Relaxed crystal structures

Hg3MnO2F6 (R-3m), relaxed in r2SCAN+U+rVV10:
{"group": "R-3m", "cell": {"a": 7.185, "c": 11.148}, "sites": [["Hg", "9d", 0.5, 0, 0.5], ["Mn", "3b", 0, 0, 0.5], ["O", "6c", 0, 0, 0.1583], ["F", "18h", 0.1179, 0.8821, 0.5948]]}

K2MnAuF8 (C2/m), relaxed in r2SCAN+U+rVV10:
{"group": "C2/m", "cell": {"a": 7.799, "b": 8.076, "c": 7.156, "beta": 126.32}, "sites": [["Mn", "2a", 0, 0, 0], ["Au", "2b", 0.5, 0, 0], ["K", "4h", 0.5, 0.2335, 0.5], ["F", "8j", 0.0823, 0.1616, 0.218], ["F", "4i", 0.3422, 0, 0.1329], ["F", "4i", 0.7577, 0, 0.3122]]}

Cs2MnAuF8 (C2/m), relaxed in r2SCAN+U+rVV10:
{"group": "C2/m", "cell": {"a": 8.256, "b": 8.376, "c": 7.565, "beta": 123.69}, "sites": [["Mn", "2a", 0, 0, 0], ["Au", "2b", 0.5, 0, 0], ["Cs", "4h", 0.5, 0.2318, 0.5], ["F", "8j", 0.0847, 0.155, 0.2026], ["F", "4i", 0.3018, 0, 0.0645], ["F", "4i", 0.6937, 0, 0.3033]]}

Li2MnAuF8 (P-1), relaxed in r2SCAN+U+rVV10:
{"group": "P-1", "cell": {"a": 5.363, "b": 4.713, "c": 5.823, "alpha": 88.62, "beta": 109.6, "gamma": 87.92}, "sites": [["Mn", "1a", 0, 0, 0], ["Au", "1g", 0, 0.5, 0.5], ["Li", "1f", 0.5, 0, 0.5], ["Li", "1e", 0.5, 0.5, 0], ["F", "2i", 0.2769, 0.2274, 0.1567], ["F", "2i", 0.7731, 0.2249, 0.0955], ["F", "2i", 0.3447, 0.3135, 0.6652], ["F", "2i", 0.8408, 0.195, 0.6242]]}

KMnF4 (C2/m), relaxed in r2SCAN+U+rVV10:
{"group": "C2/m", "cell": {"a": 8.053, "b": 7.69, "c": 3.19, "beta": 117.25}, "sites": [["Mn", "2a", 0, 0, 0], ["K", "2d", 0.5, 0, 0.5], ["F", "4g", 0, 0.2349, 0], ["F", "4i", 0.1818, 0, 0.6435]]}

Rb2MnAuF8 (C2/m), relaxed in r2SCAN+U+rVV10:
{"group": "C2/m", "cell": {"a": 7.991, "b": 8.176, "c": 7.332, "beta": 124.97}, "sites": [["Mn", "2a", 0, 0, 0], ["Au", "2b", 0.5, 0, 0], ["Rb", "4h", 0.5, 0.2289, 0.5], ["F", "8j", 0.081, 0.1591, 0.2106], ["F", "4i", 0.3219, 0, 0.1018], ["F", "4i", 0.7271, 0, 0.3105]]}

K2MnAuF8 (C2/m), relaxed in HSE06+D3:
{"group": "C2/m", "cell": {"a": 7.871, "b": 8.27, "c": 7.182, "beta": 126.51}, "sites": [["Mn", "2a", 0, 0, 0], ["Au", "2b", 0.5, 0, 0], ["K", "4h", 0.5, 0.2387, 0.5], ["F", "8j", 0.085, 0.1567, 0.2172], ["F", "4i", 0.3496, 0, 0.1361], ["F", "4i", 0.7589, 0, 0.3054]]}

LiMnF4 (P21/c), relaxed in HSE06+D3:
{"group": "P2_1/c", "cell": {"a": 5.38, "b": 4.608, "c": 5.7, "beta": 113.42}, "sites": [["Mn", "2a", 0, 0, 0], ["Li", "2d", 0.5, 0, 0.5], ["F", "4e", 0.3247, 0.1846, 0.1414], ["F", "4e", 0.8479, 0.2826, 0.1363]]}

K2MnAuF8 (C2/m), relaxed in r2SCAN+U+rVV10:
{"group": "C2/m", "cell": {"a": 7.82, "b": 8.195, "c": 5.816, "beta": 93.65}, "sites": [["K", "4e", 0.25, 0.25, 0], ["Mn", "2c", 0, 0, 0.5], ["Au", "2d", 0, 0.5, 0.5], ["F", "4i", 0.2776, 0, 0.6331], ["F", "4i", 0.3929, 0, 0.1932], ["F", "8j", 0.0247, 0.1593, 0.2828]]}

Cs2MnAuF8 (P-1), relaxed in r2SCAN+U+rVV10:
{"group": "P-1", "cell": {"a": 5.876, "b": 5.694, "c": 6.338, "alpha": 92.78, "beta": 87.72, "gamma": 95.47}, "sites": [["Mn", "1a", 0, 0, 0], ["Au", "1e", 0.5, 0.5, 0], ["Cs", "1g", 0, 0.5, 0.5], ["Cs", "1f", 0.5, 0, 0.5], ["F", "2i", 0.1854, 0.3582, 0.0208], ["F", "2i", 0.7373, 0.127, 0.0909], ["F", "2i", 0.0615, 0.9599, 0.2783], ["F", "2i", 0.508, 0.5108, 0.3045]]}

K2MnAuF8 (C2/m), relaxed in r2SCAN+U+rVV10:
{"group": "C2/m", "cell": {"a": 8.932, "b": 7.627, "c": 7.04, "beta": 125.65}, "sites": [["Mn", "2a", 0, 0, 0], ["Au", "2c", 0, 0, 0.5], ["K", "4i", 0.5017, 0, 0.25], ["F", "4g", 0, 0.2415, 0], ["F", "4h", 0, 0.2506, 0.5], ["F", "4i", 0.2123, 0, 0.2979], ["F", "4i", 0.1588, 0, 0.8396]]}
